Relaxed structures: CaBi2S4

In CaBi2S4, every Ca atom was replaced by Sr or Cd. Each began in the structure of CaBi2S4, and the atoms and the lattice relaxed within its symmetry.

CaBi2S4 (R-3m), relaxed in r2SCAN+D3(BJ) (VASP):
{"group": "R-3m", "cell": {"a": 4.018, "c": 37.967}, "sites": [["Bi", "6c", 0, 0, 0.4259], ["Ca", "3a", 0, 0, 0], ["S", "6c", 0, 0, 0.1299], ["S", "6c", 0, 0, 0.2909]]}

CaBi2S4 (R-3m), relaxed in HSE06+D3(BJ) (VASP):
{"group": "R-3m", "cell": {"a": 3.974, "c": 36.974}, "sites": [["Bi", "6c", 0, 0, 0.4272], ["Ca", "3a", 0, 0, 0], ["S", "6c", 0, 0, 0.132], ["S", "6c", 0, 0, 0.2901]]}

CaBi2S4 (R-3m), relaxed in LDA (SIESTA):
{"group": "R-3m", "cell": {"a": 3.99, "c": 36.287}, "sites": [["Bi", "6c", 0, 0, 0.4283], ["Ca", "3a", 0, 0, 0], ["S", "6c", 0, 0, 0.1355], ["S", "6c", 0, 0, 0.2902]]}

SrBi2S4 (R-3m), relaxed in r2SCAN+D3(BJ) (VASP):
{"group": "R-3m", "cell": {"a": 4.089, "c": 38.373}, "sites": [["Bi", "6c", 0, 0, 0.4282], ["S", "6c", 0, 0, 0.1308], ["S", "6c", 0, 0, 0.2872], ["Sr", "3a", 0, 0, 0]]}

SrBi2S4 (R-3m), relaxed in rev-vdW-DF2 (VASP):
{"group": "R-3m", "cell": {"a": 4.104, "c": 38.129}, "sites": [["Bi", "6c", 0, 0, 0.4288], ["S", "6c", 0, 0, 0.1323], ["S", "6c", 0, 0, 0.2872], ["Sr", "3a", 0, 0, 0]]}

SrBi2S4 (R-3m), relaxed in HSE06+D3(BJ) (VASP):
{"group": "R-3m", "cell": {"a": 4.039, "c": 37.439}, "sites": [["Bi", "6c", 0, 0, 0.4295], ["S", "6c", 0, 0, 0.1328], ["S", "6c", 0, 0, 0.2864], ["Sr", "3a", 0, 0, 0]]}

SrBi2S4 (R-3m), relaxed in LDA (SIESTA):
{"group": "R-3m", "cell": {"a": 4.061, "c": 36.681}, "sites": [["Bi", "6c", 0, 0, 0.4309], ["S", "6c", 0, 0, 0.1366], ["S", "6c", 0, 0, 0.2861], ["Sr", "3a", 0, 0, 0]]}

CdBi2S4 (R-3m), relaxed in rev-vdW-DF2 (VASP):
{"group": "R-3m", "cell": {"a": 4.004, "c": 36.904}, "sites": [["Bi", "6c", 0, 0, 0.4247], ["Cd", "3a", 0, 0, 0], ["S", "6c", 0, 0, 0.1308], ["S", "6c", 0, 0, 0.2933]]}

CdBi2S4 (R-3m), relaxed in HSE06+D3(BJ) (VASP):
{"group": "R-3m", "cell": {"a": 3.943, "c": 36.126}, "sites": [["Bi", "6c", 0, 0, 0.4252], ["Cd", "3a", 0, 0, 0], ["S", "6c", 0, 0, 0.1312], ["S", "6c", 0, 0, 0.2929]]}

CdBi2S4 (R-3m), relaxed in LDA (SIESTA):
{"group": "R-3m", "cell": {"a": 3.961, "c": 35.186}, "sites": [["Bi", "6c", 0, 0, 0.4263], ["Cd", "3a", 0, 0, 0], ["S", "6c", 0, 0, 0.1352], ["S", "6c", 0, 0, 0.2935]]}

SrBi2S4 (R-3m), held on the lattice of CaBi2S4, relaxed in r2SCAN+D3(BJ) (VASP):
{"group": "R-3m", "cell": {"a": 4.019, "c": 37.964}, "sites": [["Bi", "6c", 0, 0, 0.4294], ["S", "6c", 0, 0, 0.1331], ["S", "6c", 0, 0, 0.2866], ["Sr", "3a", 0, 0, 0]]}

SrBi2S4 (R-3m), held on the lattice of CaBi2S4, relaxed in rev-vdW-DF2 (VASP):
{"group": "R-3m", "cell": {"a": 4.032, "c": 37.75}, "sites": [["Bi", "6c", 0, 0, 0.4299], ["S", "6c", 0, 0, 0.1345], ["S", "6c", 0, 0, 0.2866], ["Sr", "3a", 0, 0, 0]]}

SrBi2S4 (R-3m), held on the lattice of CaBi2S4, relaxed in HSE06+D3(BJ) (VASP):
{"group": "R-3m", "cell": {"a": 3.974, "c": 36.969}, "sites": [["Bi", "6c", 0, 0, 0.4306], ["S", "6c", 0, 0, 0.135], ["S", "6c", 0, 0, 0.2859], ["Sr", "3a", 0, 0, 0]]}

SrBi2S4 (R-3m), held on the lattice of CaBi2S4, relaxed in LDA (SIESTA):
{"group": "R-3m", "cell": {"a": 3.99, "c": 36.29}, "sites": [["Bi", "6c", 0, 0, 0.4316], ["S", "6c", 0, 0, 0.1383], ["S", "6c", 0, 0, 0.2858], ["Sr", "3a", 0, 0, 0]]}
